Relaxed crystal structures

HfTaAlC (P-6m2), relaxed in r2SCAN:
{"group": "P-6m2", "cell": {"a": 3.153, "c": 14.171}, "sites": [["Hf", "2g", 0, 0, 0.3343], ["Ta", "2h", "1/3", "2/3", 0.1555], ["Al", "1a", 0, 0, 0], ["Al", "1d", "1/3", "2/3", 0.5], ["C", "2i", "2/3", "1/3", 0.242]]}

TiVGaC (P-6m2), relaxed in r2SCAN:
{"group": "P-6m2", "cell": {"a": 2.975, "c": 13.131}, "sites": [["Ti", "2g", 0, 0, 0.3321], ["V", "2h", "1/3", "2/3", 0.1586], ["Ga", "1a", 0, 0, 0], ["Ga", "1d", "1/3", "2/3", 0.5], ["C", "2i", "2/3", "1/3", 0.2417]]}

HfVInC (P-6m2), relaxed in r2SCAN:
{"group": "P-6m2", "cell": {"a": 3.183, "c": 14.157}, "sites": [["Hf", "2g", 0, 0, 0.3218], ["V", "2h", "1/3", "2/3", 0.1621], ["In", "1a", 0, 0, 0], ["In", "1d", "1/3", "2/3", 0.5], ["C", "2i", "2/3", "1/3", 0.2325]]}

ZrNbInC (P-6m2), relaxed in r2SCAN:
{"group": "P-6m2", "cell": {"a": 3.245, "c": 14.845}, "sites": [["Zr", "2g", 0, 0, 0.3288], ["Nb", "2h", "1/3", "2/3", 0.1615], ["In", "1a", 0, 0, 0], ["In", "1d", "1/3", "2/3", 0.5], ["C", "2i", "2/3", "1/3", 0.2415]]}

ZrNbTlC (P-6m2), relaxed in r2SCAN:
{"group": "P-6m2", "cell": {"a": 3.267, "c": 14.847}, "sites": [["Zr", "2g", 0, 0, 0.3285], ["Nb", "2h", "1/3", "2/3", 0.1632], ["Tl", "1a", 0, 0, 0], ["Tl", "1d", "1/3", "2/3", 0.5], ["C", "2i", "2/3", "1/3", 0.2423]]}

TiNbTlC (P-6m2), relaxed in PBEsol:
{"group": "P-6m2", "cell": {"a": 3.136, "c": 14.308}, "sites": [["Ti", "2g", 0, 0, 0.3324], ["Nb", "2h", "1/3", "2/3", 0.1709], ["Tl", "1a", 0, 0, 0], ["Tl", "1d", "1/3", "2/3", 0.5], ["C", "2i", "2/3", "1/3", 0.2573]]}

ZrNbTlC (P-3m1), relaxed in r2SCAN:
{"group": "P-3m1", "cell": {"a": 3.299, "c": 14.669}, "sites": [["Zr", "2d", "1/3", "2/3", 0.0855], ["Nb", "2d", "1/3", "2/3", 0.4227], ["Tl", "2d", "2/3", "1/3", 0.2574], ["C", "1a", 0, 0, 0], ["C", "1b", 0, 0, 0.5]]}

HfVGaC (P-6m2), relaxed in PBE:
{"group": "P-6m2", "cell": {"a": 3.114, "c": 13.491}, "sites": [["Hf", "2g", 0, 0, 0.3283], ["V", "2h", "1/3", "2/3", 0.1527], ["Ga", "1a", 0, 0, 0], ["Ga", "1d", "1/3", "2/3", 0.5], ["C", "2i", "2/3", "1/3", 0.2297]]}

ZrNbTlC (P63mc), relaxed in r2SCAN:
{"group": "P6_3mc", "cell": {"a": 3.266, "c": 14.857}, "sites": [["Zr", "2b", "1/3", "2/3", 0.086], ["Nb", "2b", "1/3", "2/3", 0.4208], ["Tl", "2b", "1/3", "2/3", 0.757], ["C", "2a", 0, 0, -0.0011]]}

ZrNbBC (Cmcm), relaxed in PBE:
{"group": "Cmcm", "cell": {"a": 3.344, "b": 18.319, "c": 3.242}, "sites": [["Nb", "4c", 0, 0.0693, 0.25], ["Zr", "4c", 0, 0.3114, 0.25], ["B", "4c", 0, 0.4713, 0.25], ["C", "4c", 0, 0.1861, 0.25]]}

ZrNbAlC (P-6m2), relaxed in r2SCAN:
{"group": "P-6m2", "cell": {"a": 3.195, "c": 14.297}, "sites": [["Zr", "2g", 0, 0, 0.3326], ["Nb", "2h", "1/3", "2/3", 0.1549], ["Al", "1a", 0, 0, 0], ["Al", "1d", "1/3", "2/3", 0.5], ["C", "2i", "2/3", "1/3", 0.2394]]}

ZrNbGaC (P-3m1), relaxed in PBE:
{"group": "P-3m1", "cell": {"a": 3.24, "c": 13.916}, "sites": [["Zr", "2d", "1/3", "2/3", 0.0927], ["Nb", "2d", "1/3", "2/3", 0.4157], ["Ga", "2d", "2/3", "1/3", 0.2582], ["C", "1a", 0, 0, 0], ["C", "1b", 0, 0, 0.5]]}

ZrNbGaC (P-6m2), relaxed in r2SCAN:
{"group": "P-6m2", "cell": {"a": 3.219, "c": 13.877}, "sites": [["Zr", "2g", 0, 0, 0.3351], ["Nb", "2h", "1/3", "2/3", 0.154], ["Ga", "1a", 0, 0, 0], ["Ga", "1d", "1/3", "2/3", 0.5], ["C", "2i", "2/3", "1/3", 0.2405]]}
